Relaxed structures from a DFT study of an O vacancy holding one H in amorphous Ga-Zn oxide (Ga:Zn = 1:5)

They can include metastable forms and reference structures, such as a clean host or a free molecule. Learned potentials proposed many of the starting structures, and made any amorphous part.

A periodic cell (Ga12HO77Zn60, charge +1), relaxed in r2SCAN:
150
Lattice="12.4148 0 0 0 12.4148 0 0 0 12.4148" pbc="T T T"
Ga 0.362 11.452 0.188
Zn 11.084 8.334 0.253
Zn 9.122 5.984 0.754
Zn 10.653 1.409 0.883
O 1.674 5.045 0.898
O 9.364 7.886 1.008
O 0.407 8.384 1.032
Zn 5.398 0.254 1.23
H 4.721 5.266 1.158
Zn 1.404 6.911 1.221
O 10.862 5.041 1.32
Zn 7.505 9.475 1.25
O 3.54 0.589 1.394
O 5.931 8.181 1.368
O 9.722 12.168 1.546
Zn 6.878 3.258 1.648
O 7.576 5.141 1.635
O 6.292 11.023 1.846
O 6.816 1.389 1.975
Zn 6.039 6.346 1.972
O 0.631 11.341 2.036
Zn 2.72 11.716 2.515
Zn 7.857 12.12 2.505
O 11.335 2.099 2.64
Ga 2.176 4.699 2.641
Zn 0.447 9.479 2.581
Ga 11.268 3.993 2.78
Zn 5.249 9.699 2.838
Zn 9.357 8.231 2.9
O 2.313 6.532 2.975
Zn 0.234 0.634 3.07
O 8.507 10.096 3.067
O 3.432 10.114 3.24
Zn 10.286 11.075 3.19
O 3.509 3.638 3.281
O 10.963 9.237 3.448
O 0.512 4.463 3.511
Zn 8.299 4.878 3.492
O 6.756 3.653 3.743
O 1.987 0.636 3.821
O 5.258 5.999 3.787
O 8.433 6.811 3.899
Zn 6.736 1.686 4.022
O 9.942 4.047 4.046
O 8.379 0.686 4.235
Zn 10.174 1.482 4.25
Ga 3.093 1.996 4.226
O 0.947 8.699 4.319
O 11.361 12.213 4.344
Ga 5.086 4.116 4.385
Zn 0.853 6.685 4.406
Zn 3.601 6.745 4.479
O 6.159 8.973 4.47
O 4.879 1.811 4.648
Zn 6.632 7.098 4.739
Zn 2.567 9.644 4.854
Zn 7.87 9.873 4.901
Ga 11.66 8.841 5.112
Zn 0.889 4.063 5.392
O 11.517 7.001 5.353
Zn 9.503 6.925 5.511
O 2.131 5.749 5.632
O 2.257 2.783 5.679
O 3.558 8.172 5.808
Zn 0.151 11.689 5.819
Zn 10.332 3.906 5.979
Zn 5.075 9.334 6.037
O 10.097 2.028 6.188
O 4.76 4.344 6.154
O 8.981 8.683 6.181
Zn 8.451 0.662 6.325
O 1.767 10.567 6.397
O 7.945 11.103 6.403
O 5.043 11.321 6.441
Zn 5.055 1.099 6.471
O 11.561 9.997 6.522
O 6.87 6.572 6.58
O 12.091 4.206 6.813
O 9.693 5.525 6.822
O 6.855 1.575 6.924
Zn 3.014 4.308 6.962
O 0.298 0.659 7.117
Zn 2.527 7.082 7.104
Zn 11.751 6.133 7.18
Zn 9.717 10.316 7.221
Zn 1.815 1.766 7.32
Zn 3.23 11.359 7.306
Zn 5.421 5.622 7.462
O 3.483 0.851 7.557
Ga 11.082 1.262 7.603
Zn 8.09 5.32 7.626
Zn 7.677 8.104 7.55
Ga 6.509 11.092 7.561
Zn 0.734 9.468 7.667
O 0.775 7.462 7.825
O 6.078 9.218 7.773
O 9.825 12.351 7.759
O 3.73 6.073 8.234
O 1.976 3.474 8.417
Zn 6.726 2.66 8.485
O 6.739 4.68 8.713
Zn 0.041 3.926 8.832
O 11.426 2.17 9.22
O 11.62 5.745 9.16
O 9.585 9.942 9.222
O 3.668 10.875 9.195
O 6.914 11.694 9.225
O 8.297 7.285 9.257
Zn 8.826 11.865 9.341
Zn 4.932 9.365 9.363
Zn 4.067 0.381 9.455
O 5.069 2.106 9.478
O 0.667 9.332 9.613
Zn 3.349 2.939 9.687
Ga 0.331 7.274 9.729
Zn 9.975 6.425 9.983
O 7.936 2.319 10.059
Zn 3.577 6.617 10.056
Zn 7.112 6.015 10.199
Zn 11.243 9.718 10.163
Zn 8.22 9.032 10.29
Zn 9.853 1.88 10.355
O 2.441 1.319 10.48
Zn 2.38 9.907 10.477
Zn 0.541 1.668 10.721
O 1.665 6.453 10.73
O 3.726 8.459 10.681
O 6.335 9.192 10.716
O 11.194 7.767 10.776
O 9.653 0.076 10.92
Zn 6.249 1.71 10.991
O 0.355 3.694 11.04
O 3.475 4.296 11.116
O 5.453 6.266 11.126
Zn 6.511 11.093 11.133
O 8.791 5.481 11.259
Zn 8.193 3.666 11.453
Ga 1.748 4.78 11.498
O 5.376 0.117 11.619
O 1.974 11.12 11.867
Zn 3.045 0.353 12.024
Zn 5.249 8.14 11.956
O 8.239 10.262 12.025
O 9.876 2.787 12.145
O 6.284 3.408 12.148
Ga 4.994 4.73 12.068
O 11.285 10.376 12.093
Zn 11.298 4.078 12.166
O 12.242 0.785 12.293
Ga 9.686 11.342 12.295

A periodic cell (Ga12HO77Zn60, charge +1), relaxed in HSE06:
150
Lattice="12.4148 0 0 0 12.4148 0 0 0 12.4148" pbc="T T T"
Zn 11.118 8.318 0.245
Ga 0.36 11.451 0.191
Zn 9.136 5.968 0.743
Zn 10.648 1.398 0.887
O 1.71 5.064 0.894
O 9.411 7.855 1.004
O 0.435 8.385 1.03
Zn 5.4 0.269 1.24
H 4.717 5.258 1.159
Zn 1.468 6.937 1.22
O 10.872 5.016 1.316
Zn 7.474 9.514 1.268
O 3.542 0.597 1.399
O 5.924 8.196 1.368
O 9.716 12.157 1.541
O 7.581 5.15 1.635
Zn 6.856 3.275 1.652
O 6.287 11.045 1.883
O 6.818 1.407 1.981
Zn 6.051 6.363 1.968
O 0.626 11.345 2.033
Zn 2.717 11.736 2.527
Zn 7.859 12.142 2.508
O 11.325 2.095 2.642
Ga 2.175 4.703 2.637
Zn 0.448 9.48 2.575
Ga 11.269 3.983 2.779
Zn 9.364 8.228 2.879
Zn 5.237 9.716 2.861
O 2.316 6.53 2.982
Zn 0.23 0.633 3.074
O 8.508 10.083 3.066
Zn 10.286 11.067 3.182
O 3.512 3.653 3.283
O 3.422 10.131 3.252
O 10.967 9.237 3.445
O 0.517 4.451 3.497
Zn 8.304 4.884 3.487
O 6.746 3.669 3.741
O 1.984 0.669 3.81
O 5.261 6.017 3.784
O 8.437 6.815 3.902
Zn 6.731 1.704 4.018
O 9.949 4.058 4.041
O 8.371 0.691 4.239
Ga 3.099 2.011 4.223
Zn 10.173 1.466 4.261
O 0.942 8.701 4.315
O 11.359 12.206 4.341
Ga 5.084 4.143 4.373
Zn 0.854 6.693 4.407
Zn 3.601 6.751 4.482
O 6.157 8.976 4.481
O 4.872 1.792 4.641
Zn 6.643 7.105 4.739
Zn 2.556 9.642 4.86
Zn 7.872 9.869 4.902
Ga 11.66 8.842 5.102
Zn 0.893 4.065 5.38
O 11.518 7.01 5.351
Zn 9.509 6.926 5.513
O 2.126 5.751 5.628
O 2.261 2.791 5.673
O 3.554 8.178 5.809
Zn 0.137 11.69 5.837
Zn 10.335 3.906 5.972
O 4.755 4.35 6.137
Zn 5.083 9.32 6.054
O 10.095 2.03 6.192
O 8.976 8.679 6.185
Zn 8.444 0.662 6.331
O 1.762 10.569 6.404
O 7.946 11.097 6.409
Zn 5.052 1.076 6.454
O 11.556 9.99 6.512
O 5.044 11.309 6.455
O 6.86 6.577 6.583
O 12.094 4.207 6.799
O 9.69 5.52 6.818
O 6.845 1.564 6.929
Zn 3.011 4.306 6.953
O 0.286 0.672 7.115
Zn 2.529 7.075 7.101
Zn 11.753 6.127 7.175
Zn 9.716 10.309 7.223
Zn 1.815 1.768 7.307
Zn 3.23 11.354 7.312
O 3.476 0.846 7.547
Zn 5.42 5.602 7.462
Ga 11.075 1.267 7.606
Zn 8.078 5.328 7.604
Zn 7.673 8.102 7.555
Ga 6.513 11.084 7.563
Zn 0.723 9.463 7.661
O 0.777 7.46 7.823
O 6.08 9.218 7.785
O 9.826 12.353 7.759
O 3.732 6.073 8.231
O 1.977 3.469 8.413
Zn 6.72 2.645 8.492
O 6.745 4.672 8.704
Zn 0.038 3.921 8.822
O 11.418 2.172 9.219
O 11.622 5.742 9.155
O 9.584 9.933 9.225
O 3.661 10.876 9.201
O 6.921 11.684 9.222
O 8.294 7.287 9.264
Zn 8.835 11.85 9.337
Zn 4.04 0.392 9.44
Zn 4.93 9.379 9.376
O 5.058 2.106 9.48
O 0.664 9.327 9.605
Zn 3.337 2.941 9.702
Ga 0.332 7.269 9.719
Zn 9.976 6.428 9.979
O 7.932 2.308 10.061
Zn 3.575 6.61 10.054
Zn 7.119 5.999 10.193
Zn 11.245 9.712 10.169
Zn 8.212 9.032 10.299
Zn 9.849 1.861 10.361
O 2.447 1.316 10.493
Zn 2.373 9.901 10.479
Zn 0.55 1.67 10.736
O 1.66 6.449 10.722
O 3.721 8.451 10.68
O 6.328 9.208 10.726
O 11.205 7.762 10.766
O 9.642 0.061 10.926
Zn 6.231 1.72 10.992
O 0.369 3.692 11.05
O 3.476 4.313 11.115
O 5.463 6.264 11.13
Zn 6.518 11.108 11.127
O 8.799 5.463 11.247
Zn 8.196 3.651 11.45
Ga 1.748 4.787 11.501
O 5.383 0.122 11.636
Zn 5.249 8.14 11.949
O 1.965 11.117 11.867
Zn 3.058 0.33 12.03
O 8.236 10.257 12.039
O 9.876 2.773 12.144
O 6.283 3.417 12.149
Ga 4.996 4.734 12.062
O 11.287 10.375 12.094
Zn 11.296 4.057 12.16
O 12.235 0.776 12.291
Ga 9.686 11.328 12.295

A periodic cell (Ga12HO77Zn60, net moment 1 μB), relaxed in r2SCAN:
150
Lattice="12.4148 0 0 0 12.4148 0 0 0 12.4148" pbc="T T T"
Ga 0.366 11.451 0.207
Zn 11.281 8.208 0.314
Zn 9.132 5.977 0.753
Zn 10.666 1.416 0.914
O 1.425 4.446 0.93
O 9.514 7.843 1.012
O 0.577 8.301 1.108
H 4.735 5.197 1.205
Zn 2.316 7.625 1.201
Zn 5.389 0.28 1.271
O 10.8 4.997 1.341
Zn 7.446 9.533 1.287
O 3.527 0.582 1.423
O 5.932 8.21 1.408
Zn 6.877 3.285 1.65
O 7.571 5.164 1.648
O 9.724 12.175 1.57
O 6.264 11.059 1.93
O 6.825 1.414 1.98
Zn 6.037 6.368 1.985
O 0.622 11.342 2.06
Ga 2.119 4.731 2.541
Zn 2.703 11.703 2.532
Zn 7.858 12.143 2.533
Zn 0.42 9.463 2.586
O 11.364 2.123 2.672
Ga 11.282 4.024 2.812
O 2.413 6.54 2.868
Zn 9.366 8.234 2.871
Zn 5.219 9.671 2.859
Zn 0.238 0.643 3.09
O 8.507 10.093 3.076
O 3.374 10.048 3.201
Zn 10.289 11.081 3.21
O 3.46 3.694 3.313
Zn 8.301 4.887 3.5
O 10.966 9.249 3.473
O 0.473 4.63 3.573
O 6.735 3.672 3.747
O 1.992 0.636 3.84
O 5.269 6.024 3.804
O 8.433 6.825 3.907
Zn 6.721 1.71 4.024
O 9.926 4.014 4.066
Ga 3.075 2.031 4.21
O 8.37 0.714 4.252
Zn 10.167 1.518 4.262
Zn 0.818 6.648 4.284
O 0.947 8.649 4.325
Ga 5.057 4.15 4.37
O 11.349 12.232 4.361
Zn 3.578 6.735 4.469
O 6.155 8.986 4.495
O 4.86 1.799 4.635
Zn 6.636 7.11 4.759
Zn 2.554 9.613 4.861
Zn 7.869 9.876 4.914
Ga 11.671 8.822 5.129
Zn 0.901 4.109 5.414
O 11.495 6.994 5.365
Zn 9.491 6.935 5.526
O 2.122 5.786 5.605
O 2.236 2.792 5.678
O 3.57 8.169 5.812
Zn 0.14 11.684 5.826
Zn 10.329 3.902 6.003
Zn 5.076 9.331 6.069
O 10.079 2.021 6.218
O 4.761 4.337 6.152
O 8.963 8.688 6.211
Zn 8.441 0.665 6.342
O 1.76 10.557 6.396
O 7.932 11.111 6.416
Zn 5.033 1.102 6.457
O 11.552 9.991 6.53
O 5.034 11.322 6.455
O 6.857 6.587 6.606
O 12.086 4.21 6.832
O 9.662 5.518 6.822
O 6.831 1.546 6.965
Zn 3.018 4.311 6.97
O 0.288 0.649 7.126
Zn 2.521 7.082 7.097
Zn 11.747 6.144 7.177
Zn 1.794 1.78 7.318
Zn 9.707 10.306 7.253
Zn 3.218 11.358 7.314
O 3.462 0.856 7.548
Zn 5.412 5.618 7.468
Ga 11.071 1.244 7.623
Zn 8.074 5.32 7.65
Zn 7.67 8.111 7.587
Ga 6.5 11.114 7.581
Zn 0.72 9.47 7.683
O 0.784 7.468 7.842
O 6.077 9.236 7.806
O 9.817 12.328 7.786
O 3.712 6.047 8.229
O 1.974 3.471 8.412
Zn 6.709 2.656 8.513
O 6.724 4.678 8.735
Zn 0.029 3.942 8.859
O 11.581 5.776 9.137
O 11.408 2.154 9.224
O 3.661 10.901 9.208
O 8.269 7.302 9.298
O 9.548 9.918 9.264
O 6.908 11.687 9.256
Zn 4.021 0.416 9.448
Zn 4.916 9.357 9.378
Zn 8.821 11.848 9.378
O 5.041 2.126 9.506
O 0.629 9.348 9.623
Zn 3.319 2.985 9.729
Ga 0.324 7.261 9.741
Zn 9.96 6.434 10.017
O 7.936 2.297 10.081
Zn 3.538 6.544 10.076
Zn 7.085 6.025 10.235
Zn 11.205 9.692 10.218
Zn 9.865 1.852 10.387
Zn 8.159 9.03 10.354
O 2.439 1.339 10.509
Zn 2.351 9.916 10.464
O 3.663 8.437 10.593
O 1.635 6.425 10.749
Zn 0.539 1.704 10.755
O 11.211 7.749 10.814
O 6.262 9.193 10.806
O 0.335 3.724 10.946
O 9.667 0.044 10.953
Zn 6.236 1.72 11.011
O 3.456 4.381 11.121
O 5.441 6.284 11.171
Zn 6.462 11.094 11.154
O 8.761 5.481 11.263
Zn 8.225 3.654 11.462
Ga 1.706 4.793 11.609
O 5.368 0.137 11.664
O 1.98 11.117 11.883
Zn 3.053 0.355 12.043
Zn 5.07 8.143 12.021
O 6.29 3.419 12.148
Ga 4.988 4.738 12.092
O 8.221 10.264 12.07
O 11.305 10.348 12.145
O 9.915 2.783 12.152
Zn 11.399 4.047 12.243
O 12.248 0.785 12.312
Ga 9.7 11.308 12.333

A periodic cell (Ga12HO77Zn60, net moment 1 μB), relaxed in HSE06:
150
Lattice="12.4148 0 0 0 12.4148 0 0 0 12.4148" pbc="T T T"
Ga 0.365 11.45 0.213
Zn 11.296 8.191 0.309
Zn 9.142 5.964 0.746
Zn 10.66 1.408 0.916
O 1.458 4.45 0.93
O 9.538 7.82 1.015
O 0.585 8.289 1.112
H 4.735 5.188 1.208
Zn 2.316 7.587 1.165
Zn 5.393 0.29 1.278
O 10.812 4.98 1.337
Zn 7.433 9.562 1.296
O 3.532 0.585 1.425
O 5.93 8.232 1.409
O 9.719 12.166 1.564
Zn 6.844 3.305 1.654
O 7.571 5.175 1.651
O 6.825 1.434 1.981
Zn 6.045 6.392 1.975
O 6.273 11.079 1.952
O 0.619 11.342 2.06
Ga 2.121 4.729 2.548
Zn 7.863 12.17 2.532
Zn 0.433 9.457 2.58
Zn 2.703 11.732 2.556
O 11.347 2.121 2.673
Ga 11.279 4.016 2.811
O 2.397 6.533 2.874
Zn 9.377 8.231 2.863
Zn 5.218 9.697 2.875
Zn 0.23 0.644 3.092
O 8.515 10.082 3.077
O 3.384 10.089 3.236
Zn 10.293 11.07 3.199
O 3.473 3.705 3.321
Zn 8.3 4.892 3.496
O 10.976 9.247 3.469
O 0.473 4.614 3.564
O 6.709 3.691 3.741
O 1.98 0.679 3.829
O 5.263 6.062 3.798
O 8.436 6.828 3.912
Zn 6.7 1.726 4.016
O 9.928 4.031 4.06
Ga 3.091 2.04 4.218
O 8.355 0.725 4.255
Zn 10.162 1.5 4.272
Zn 0.814 6.647 4.277
O 0.949 8.652 4.324
Ga 5.05 4.212 4.353
O 11.345 12.225 4.357
Zn 3.562 6.763 4.459
O 6.157 8.996 4.506
O 4.849 1.721 4.626
Zn 6.647 7.126 4.759
Zn 2.544 9.621 4.874
Zn 7.874 9.876 4.915
Ga 11.678 8.822 5.118
Zn 0.907 4.108 5.405
O 11.498 7.002 5.359
Zn 9.499 6.936 5.528
O 2.119 5.787 5.6
O 2.247 2.802 5.678
O 3.565 8.18 5.816
Zn 0.124 11.687 5.844
Zn 10.335 3.903 5.994
O 4.762 4.335 6.133
Zn 5.086 9.321 6.083
O 10.075 2.025 6.22
O 8.959 8.683 6.215
Zn 8.432 0.666 6.345
Zn 5.033 1.064 6.447
O 1.753 10.563 6.41
O 7.935 11.106 6.423
O 11.549 9.983 6.519
O 5.035 11.305 6.481
O 6.848 6.588 6.605
O 12.089 4.209 6.82
O 9.662 5.514 6.817
O 6.822 1.532 6.975
Zn 3.02 4.311 6.96
O 0.277 0.667 7.121
Zn 2.523 7.073 7.093
Zn 11.753 6.137 7.171
Zn 1.797 1.781 7.309
Zn 9.709 10.301 7.252
Zn 3.216 11.354 7.329
O 3.456 0.85 7.548
Zn 5.412 5.596 7.466
Ga 11.064 1.254 7.623
Zn 8.063 5.324 7.623
Zn 7.669 8.105 7.589
Ga 6.509 11.1 7.587
Zn 0.708 9.463 7.679
O 0.786 7.465 7.84
O 6.082 9.231 7.817
O 9.822 12.331 7.781
O 3.713 6.042 8.223
O 1.977 3.468 8.409
Zn 6.703 2.64 8.522
O 6.732 4.67 8.722
Zn 0.029 3.937 8.855
O 11.582 5.775 9.132
O 11.398 2.159 9.222
O 3.657 10.903 9.22
O 8.267 7.302 9.303
O 9.554 9.91 9.264
O 6.924 11.671 9.255
Zn 4.001 0.426 9.443
Zn 4.917 9.37 9.391
Zn 8.838 11.834 9.372
O 5.033 2.129 9.512
O 0.627 9.341 9.616
Zn 3.31 2.985 9.742
Ga 0.323 7.255 9.732
Zn 9.961 6.439 10.011
O 7.932 2.291 10.086
Zn 3.53 6.539 10.072
Zn 7.096 6.006 10.225
Zn 11.212 9.685 10.227
Zn 9.86 1.841 10.391
Zn 8.153 9.032 10.355
O 2.445 1.338 10.524
Zn 2.347 9.908 10.465
O 3.661 8.428 10.582
O 1.625 6.418 10.742
Zn 0.548 1.704 10.771
O 11.219 7.743 10.807
O 6.259 9.209 10.814
O 9.667 0.034 10.954
Zn 6.219 1.733 11.017
O 0.346 3.722 10.954
O 3.458 4.395 11.118
O 5.456 6.281 11.17
Zn 6.474 11.108 11.151
O 8.772 5.466 11.255
Zn 8.226 3.642 11.462
Ga 1.709 4.796 11.611
O 5.377 0.14 11.676
O 1.968 11.113 11.88
Zn 5.078 8.138 12.01
Zn 3.058 0.333 12.051
O 6.288 3.431 12.15
Ga 4.988 4.745 12.086
O 8.225 10.262 12.074
O 11.306 10.351 12.146
O 9.913 2.774 12.151
Zn 11.392 4.032 12.233
O 12.243 0.778 12.315
Ga 9.702 11.301 12.33

A periodic cell (Ga12HO77Zn60, charge -1), relaxed in r2SCAN:
150
Lattice="12.4148 0 0 0 12.4148 0 0 0 12.4148" pbc="T T T"
Zn 2.464 8.168 0.247
Ga 0.378 11.372 0.165
Zn 11.345 8.228 0.312
Zn 9.151 5.968 0.761
Zn 10.671 1.363 0.879
O 0.728 8.386 0.913
O 1.431 4.434 0.986
O 9.596 7.813 1.005
H 4.75 5.286 1.223
Zn 5.377 0.281 1.3
Zn 7.445 9.564 1.326
O 3.504 0.504 1.381
O 10.796 4.965 1.366
O 6 8.232 1.499
O 9.703 12.135 1.544
Zn 6.865 3.314 1.642
O 7.582 5.182 1.667
O 6.83 1.436 1.937
Zn 6.06 6.396 2.04
O 6.285 11.088 1.986
O 0.657 11.285 2.02
Zn 0.627 9.341 2.535
Zn 7.879 12.165 2.543
O 11.346 2.084 2.638
Ga 2.116 4.811 2.589
Zn 2.718 11.715 2.597
Ga 11.306 3.985 2.827
Zn 9.394 8.202 2.854
Zn 5.237 9.67 2.904
Zn 0.239 0.611 3.026
O 2.382 6.545 3.06
O 8.556 10.065 3.075
Zn 10.366 11.021 3.129
O 3.486 3.71 3.314
O 3.432 10.114 3.317
O 11.046 9.194 3.363
Zn 8.315 4.869 3.508
O 0.473 4.556 3.611
O 6.71 3.677 3.731
O 1.965 0.681 3.826
O 5.277 6.076 3.855
O 8.461 6.81 3.919
Zn 6.676 1.709 3.977
O 9.924 3.969 4.066
O 8.349 0.749 4.239
Zn 10.172 1.494 4.247
Ga 3.076 2.059 4.217
Ga 5.049 4.224 4.349
O 0.992 8.719 4.348
O 11.353 12.209 4.318
Zn 0.896 6.678 4.391
O 6.197 8.993 4.528
O 4.838 1.649 4.583
Zn 3.551 6.731 4.604
Zn 6.675 7.122 4.798
Zn 2.603 9.618 4.949
Zn 7.905 9.888 4.911
Ga 11.686 8.849 5.061
O 11.536 7.02 5.355
Zn 0.933 4.145 5.454
Zn 9.543 6.946 5.523
O 2.263 2.813 5.696
O 2.115 5.822 5.8
Zn 0.148 11.698 5.807
O 3.612 8.184 5.921
Zn 10.343 3.894 5.997
O 4.793 4.249 6.14
Zn 5.122 9.343 6.096
O 10.066 2.006 6.218
O 8.98 8.688 6.208
Zn 8.444 0.686 6.326
Zn 5.02 1.099 6.426
O 1.758 10.583 6.447
O 7.953 11.139 6.401
O 11.531 10.01 6.468
O 5.035 11.322 6.475
O 6.875 6.573 6.641
O 12.074 4.188 6.847
O 9.696 5.529 6.816
O 6.813 1.464 7.035
Zn 3.009 4.367 7.009
O 0.278 0.673 7.097
Zn 11.811 6.13 7.181
Zn 9.706 10.322 7.249
Zn 1.788 1.8 7.316
Zn 2.688 7.26 7.435
Zn 3.228 11.378 7.351
O 3.462 0.884 7.539
Zn 5.456 5.523 7.457
Ga 11.069 1.248 7.634
Zn 7.713 8.111 7.599
Zn 0.67 9.437 7.639
Ga 6.521 11.167 7.578
Zn 8.122 5.327 7.667
O 6.174 9.281 7.807
O 9.825 12.326 7.819
O 0.753 7.451 7.869
O 3.76 5.81 8.274
O 1.928 3.446 8.444
Zn 6.709 2.634 8.539
O 6.794 4.65 8.752
Zn 0.015 3.936 8.884
O 11.395 2.155 9.24
O 11.573 5.758 9.173
O 8.226 7.314 9.349
O 3.197 8.346 9.262
Zn 4.851 9.304 9.254
O 9.423 9.901 9.251
O 3.743 11.018 9.253
O 6.883 11.698 9.28
Zn 4.032 0.515 9.433
Zn 8.79 11.85 9.389
O 5.027 2.21 9.542
O 0.475 9.42 9.565
Ga 0.307 7.28 9.744
Zn 3.281 3.041 9.767
Zn 9.944 6.433 10.043
O 7.92 2.27 10.121
Zn 3.568 6.57 10.067
Zn 11.083 9.678 10.193
Zn 2.295 9.95 10.163
Zn 7.041 6.016 10.25
Zn 9.858 1.828 10.393
Zn 7.992 9.024 10.371
O 2.452 1.345 10.541
Zn 0.573 1.72 10.8
O 11.194 7.747 10.812
O 6.002 9.174 10.842
O 1.636 6.527 10.854
O 9.652 0.021 10.966
O 0.351 3.745 10.987
Zn 6.195 1.761 11.058
O 5.373 6.349 11.142
Zn 6.289 11.074 11.093
O 3.42 4.414 11.174
O 8.731 5.48 11.277
Zn 8.229 3.648 11.462
O 5.336 0.168 11.688
Ga 1.685 4.856 11.683
O 1.961 10.991 11.756
Zn 3.072 0.217 11.992
O 8.141 10.215 12.037
Ga 4.96 4.806 12.109
O 11.258 10.322 12.136
O 9.92 2.765 12.151
O 6.267 3.486 12.151
Zn 4.875 8.198 12.205
O 12.265 0.724 12.3
Zn 11.402 4.028 12.269
Ga 9.64 11.252 12.314

A periodic cell (Ga12HO77Zn60, charge -1), relaxed in HSE06:
150
Lattice="12.4148 0 0 0 12.4148 0 0 0 12.4148" pbc="T T T"
Ga 0.375 11.374 0.17
Zn 2.464 8.142 0.305
Zn 11.349 8.216 0.304
Zn 9.157 5.959 0.755
Zn 10.666 1.359 0.884
O 0.718 8.374 0.939
O 1.45 4.437 0.981
O 9.607 7.798 1.011
H 4.748 5.275 1.222
Zn 5.38 0.284 1.3
Zn 7.444 9.583 1.333
O 3.51 0.506 1.383
O 10.804 4.954 1.362
O 6.009 8.243 1.507
O 9.696 12.13 1.538
Zn 6.835 3.329 1.649
O 7.585 5.186 1.669
O 6.824 1.45 1.943
Zn 6.069 6.407 2.04
O 6.293 11.1 1.997
O 0.653 11.293 2.019
Zn 0.602 9.357 2.539
Zn 7.879 12.189 2.537
O 11.34 2.088 2.637
Ga 2.118 4.81 2.586
Zn 2.719 11.733 2.608
Ga 11.305 3.984 2.825
Zn 9.402 8.2 2.853
Zn 5.241 9.685 2.914
Zn 0.237 0.617 3.032
O 2.385 6.539 3.054
O 8.559 10.057 3.078
Zn 10.357 11.022 3.133
O 3.491 3.718 3.317
O 3.439 10.136 3.331
O 11.043 9.2 3.376
Zn 8.318 4.872 3.505
O 0.473 4.556 3.599
O 6.698 3.69 3.728
O 1.964 0.71 3.813
O 5.277 6.09 3.854
O 8.465 6.809 3.928
Zn 6.669 1.724 3.976
O 9.93 3.977 4.061
O 8.342 0.754 4.24
Ga 3.085 2.069 4.218
Zn 10.169 1.488 4.253
Ga 5.046 4.248 4.341
O 0.986 8.715 4.345
O 11.352 12.21 4.316
Zn 0.895 6.678 4.379
O 6.199 8.995 4.537
O 4.832 1.621 4.578
Zn 3.544 6.737 4.601
Zn 6.681 7.127 4.799
Zn 2.591 9.616 4.947
Zn 7.907 9.883 4.914
Ga 11.69 8.845 5.062
Zn 0.938 4.147 5.441
O 11.534 7.025 5.356
Zn 9.546 6.943 5.531
O 2.267 2.82 5.689
O 2.109 5.822 5.789
Zn 0.135 11.699 5.824
O 3.606 8.192 5.918
Zn 10.349 3.894 5.991
O 4.786 4.254 6.124
Zn 5.128 9.334 6.103
O 10.064 2.009 6.218
O 8.977 8.683 6.213
Zn 8.437 0.685 6.33
Zn 5.021 1.075 6.418
O 1.753 10.584 6.449
O 7.954 11.134 6.407
O 11.528 10.005 6.462
O 5.037 11.311 6.491
O 6.865 6.574 6.643
O 12.08 4.189 6.834
O 9.693 5.52 6.816
O 6.808 1.468 7.029
Zn 3.004 4.376 7.002
O 0.268 0.684 7.097
Zn 11.822 6.126 7.177
Zn 9.706 10.317 7.249
Zn 1.789 1.804 7.303
Zn 2.696 7.267 7.44
Zn 3.227 11.374 7.354
O 3.455 0.878 7.53
Zn 5.454 5.499 7.456
Ga 11.062 1.255 7.632
Zn 8.108 5.33 7.644
Zn 7.707 8.106 7.601
Zn 0.662 9.436 7.636
Ga 6.526 11.15 7.58
O 6.171 9.275 7.814
O 9.825 12.331 7.813
O 0.758 7.452 7.87
O 3.76 5.813 8.267
O 1.931 3.442 8.441
Zn 6.708 2.62 8.546
O 6.798 4.642 8.743
Zn 0.014 3.93 8.878
O 11.38 2.163 9.231
O 11.578 5.758 9.168
O 3.203 8.346 9.27
Zn 4.848 9.313 9.266
O 9.434 9.894 9.25
O 3.735 11.019 9.256
O 6.897 11.682 9.273
Zn 4.011 0.521 9.421
O 8.227 7.315 9.351
Zn 8.805 11.835 9.384
O 5.022 2.206 9.539
O 0.478 9.422 9.557
Ga 0.312 7.271 9.736
Zn 3.276 3.039 9.774
Zn 9.948 6.44 10.037
O 7.917 2.265 10.124
Zn 3.563 6.569 10.063
Zn 7.051 6.004 10.241
Zn 11.095 9.675 10.2
Zn 2.288 9.955 10.164
Zn 9.856 1.82 10.396
Zn 7.99 9.028 10.371
O 2.458 1.342 10.55
Zn 0.585 1.721 10.82
O 1.631 6.508 10.842
O 11.207 7.743 10.804
O 6.004 9.186 10.846
O 9.653 0.014 10.963
O 0.358 3.739 10.992
Zn 6.18 1.773 11.059
O 5.381 6.342 11.135
Zn 6.302 11.086 11.089
O 3.423 4.411 11.178
O 8.742 5.469 11.269
Zn 8.23 3.64 11.461
O 5.341 0.17 11.693
Ga 1.69 4.85 11.681
O 1.952 10.994 11.761
Zn 3.079 0.203 11.999
O 8.148 10.217 12.039
O 9.919 2.758 12.15
Ga 4.961 4.81 12.1
O 11.259 10.326 12.137
O 6.267 3.493 12.153
Zn 4.895 8.197 12.211
O 12.258 0.72 12.301
Zn 11.397 4.016 12.262
Ga 9.643 11.251 12.31
